Relaxed structures from a DFT study of a vacancy of Si next to interstitial H in Si2N2O (Cmc21)

They can include metastable forms, forms that only their symmetry keeps from distorting, and reference structures, such as a clean host or a free molecule. Many lattices were held, and may come from another functional. Learned potentials proposed many of the starting structures, and made any amorphous part.

A supercell with the defect (1 H, 64 N, 32 O and 63 Si atoms, charge -2, net moment 1 μB), relaxed in HSE06:
160
Lattice="4.4423 8.2515 -9.7118 -4.4423 -8.2515 -9.7118 -13.327 -2.7505 0" pbc="T T T"
N -1.953 -0.671 -18.658
Si -11.741 -3.554 -17
Si -10.456 -0.791 -16.99
Si -7.325 -0.819 -17.005
Si -1.569 -0.82 -16.986
O -13.318 -3.883 -16.766
O -8.883 -1.128 -16.698
N -11.355 -2.072 -16.215
N -6.4 -2.068 -16.246
N -2.489 -2.06 -16.233
N -6.924 0.678 -16.243
N -1.934 0.692 -16.234
Si -10.449 -4.67 -14.572
Si -7.293 -4.673 -14.566
Si -11.745 -1.925 -14.559
Si -6.012 -1.923 -14.574
Si -10.478 0.83 -14.582
Si -7.322 0.817 -14.577
Si -1.568 0.821 -14.555
Si -2.87 -1.935 -14.547
O -4.447 -1.574 -14.353
O -8.871 -4.358 -14.335
O -8.894 1.138 -14.34
O 0.006 1.136 -14.315
N -10.826 -6.18 -13.822
N -11.362 -3.432 -13.801
N -6.37 -3.432 -13.814
N -2.517 -3.432 -13.813
N -10.841 -0.673 -13.798
N -6.947 -0.689 -13.816
N -1.951 -0.678 -13.804
N -6.396 2.054 -13.817
N -2.485 2.076 -13.809
Si -10.456 -6.338 -12.147
Si -7.297 -6.32 -12.138
Si -11.753 -3.585 -12.133
Si -5.96 -3.583 -12.137
Si -2.778 -3.632 -12.07
Si -10.463 -0.825 -12.133
Si -7.311 -0.842 -12.142
Si -1.592 -0.847 -12.119
Si -6.017 1.915 -12.146
Si -2.86 1.919 -12.136
Si -1.574 4.676 -12.139
Si 1.572 4.672 -12.13
O -8.874 -6.632 -11.913
O -13.325 -3.88 -11.911
O -4.406 -3.897 -11.896
O -8.889 -1.136 -11.897
O -4.44 1.61 -11.912
O -0.001 4.341 -11.901
N -15.117 -7.558 -11.485
N -11.357 -7.592 -11.401
N -10.824 -4.829 -11.385
N -6.904 -4.822 -11.38
N -11.369 -2.076 -11.375
N -6.409 -2.089 -11.387
N -2.508 -2.06 -11.38
N -10.842 0.678 -11.367
N -6.934 0.67 -11.386
N -1.939 0.687 -11.382
N -6.398 3.421 -11.394
N -2.495 3.433 -11.383
N 1.941 6.181 -11.367
H -14.033 -7.168 -10.134
Si -16.208 -10.17 -9.765
Si -11.775 -7.394 -9.733
Si -6.018 -7.415 -9.707
Si -10.429 -4.681 -9.715
Si -7.274 -4.65 -9.708
Si -2.908 -1.98 -9.686
Si -11.751 -1.932 -9.705
Si -5.992 -1.895 -9.722
Si -10.464 0.827 -9.699
Si -7.317 0.821 -9.714
Si -1.578 0.803 -9.703
Si -6.019 3.575 -9.724
Si -2.866 3.575 -9.711
Si -1.583 6.343 -9.711
Si 1.569 6.332 -9.696
O -4.47 -1.414 -9.574
O -4.448 -7.097 -9.487
O -13.282 -6.937 -9.507
O -8.855 -4.324 -9.49
O 0.004 1.138 -9.47
O -8.89 1.161 -9.48
O -4.444 3.883 -9.477
O -0.005 6.649 -9.452
N -15.164 -9.125 -8.951
N -11.394 -8.92 -8.964
N -10.765 -6.198 -8.969
N -11.363 -3.442 -8.961
N -6.976 -0.689 -8.961
N -1.961 -0.683 -8.951
N -6.393 2.067 -8.962
N -2.48 2.075 -8.953
N -6.944 4.817 -8.974
N -1.956 4.828 -8.957
N -6.932 -6.168 -8.948
N -6.337 -3.416 -8.946
N -2.735 -3.415 -8.928
N -10.834 -0.681 -8.947
N 1.95 4.825 -8.942
Si -10.441 -6.34 -7.294
Si -7.305 -6.319 -7.275
Si -11.76 -3.593 -7.293
Si -5.992 -3.571 -7.259
Si -2.913 -3.563 -7.329
Si -1.588 -0.858 -7.292
Si -10.47 -0.825 -7.267
Si -7.323 -0.825 -7.285
Si -6.015 1.927 -7.289
Si -2.857 1.914 -7.283
Si -1.576 4.679 -7.287
Si 1.58 4.679 -7.264
O -4.439 1.614 -7.051
O -8.871 -6.664 -7.023
O -13.328 -3.902 -7.048
O -8.894 -1.142 -7.033
O -0.001 4.368 -7.05
O -4.469 -3.898 -6.853
N -15.313 -7.566 -6.523
N -10.825 -4.832 -6.539
N -6.965 -4.805 -6.53
N -11.387 -2.086 -6.542
N -6.4 -2.057 -6.525
N -2.484 -2.073 -6.488
N -10.842 0.679 -6.515
N -6.936 0.686 -6.536
N -1.946 0.672 -6.525
N -6.386 3.438 -6.535
N -2.484 3.427 -6.528
Si -10.466 -4.691 -4.864
Si -7.317 -4.672 -4.854
Si -11.739 -1.936 -4.862
Si -6.014 -1.918 -4.856
Si -7.317 0.83 -4.861
Si -1.565 0.818 -4.857
Si -2.867 -1.927 -4.847
Si -10.471 0.818 -4.818
O -8.894 -4.373 -4.608
O -4.444 -1.611 -4.588
O 0.008 1.131 -4.62
O -8.884 1.16 -4.642
N -11.401 -3.463 -4.121
N -6.404 -3.425 -4.096
N -2.483 -3.427 -4.076
N -10.785 -0.732 -4.139
N -6.928 -0.672 -4.108
N -1.959 -0.674 -4.081
N -2.477 2.072 -4.098
Si -11.758 -3.577 -2.444
Si -10.427 -0.787 -2.417
Si -7.32 -0.843 -2.436
Si -1.578 -0.83 -2.418
O -13.333 -3.914 -2.185
O -8.859 -1.263 -2.233
N -11.393 -2.076 -1.714
N -6.364 -2.067 -1.675
N -1.957 0.676 -1.662
